Relaxed crystal structures

GdPdHg (P-62m), relaxed in r2SCAN:
{"group": "P-62m", "cell": {"a": 7.707, "c": 3.82}, "sites": [["Gd", "3f", 0.3971, 0, 0], ["Pd", "1a", 0, 0, 0], ["Pd", "2d", "1/3", "2/3", 0.5], ["Hg", "3g", 0.7319, 0, 0.5]]}

RbKPd (F-43m), relaxed in r2SCAN:
{"group": "F-43m", "cell": {"a": 7.925}, "sites": [["K", "4a", 0, 0, 0], ["Rb", "4b", 0.5, 0.5, 0.5], ["Pd", "4c", 0.25, 0.25, 0.25]]}

RbKPd (P63/mmc), relaxed in r2SCAN:
{"group": "P6_3/mmc", "cell": {"a": 5.582, "c": 7.775}, "sites": [["Rb", "2a", 0, 0, 0], ["K", "2d", "1/3", "2/3", 0.75], ["Pd", "2c", "1/3", "2/3", 0.25]]}

RbPdPb (F-43m), relaxed in r2SCAN:
{"group": "F-43m", "cell": {"a": 11.973}, "sites": [["Rb", "16e", 0.3724, 0.3724, 0.3724], ["Pd", "16e", 0.0847, 0.0847, 0.0847], ["Pb", "16e", 0.8675, 0.8675, 0.8675]]}

CsRbPd (Pnma), relaxed in r2SCAN:
{"group": "Pnma", "cell": {"a": 8.91, "b": 5.5, "c": 10.213}, "sites": [["Cs", "4c", 0.0203, 0.25, 0.8229], ["Rb", "4c", 0.1497, 0.25, 0.4227], ["Pd", "4c", 0.2603, 0.25, 0.1042]]}

CsRbPd (F-43m), relaxed in r2SCAN:
{"group": "F-43m", "cell": {"a": 8.25}, "sites": [["Cs", "4a", 0, 0, 0], ["Rb", "4b", 0.5, 0.5, 0.5], ["Pd", "4c", 0.25, 0.25, 0.25]]}
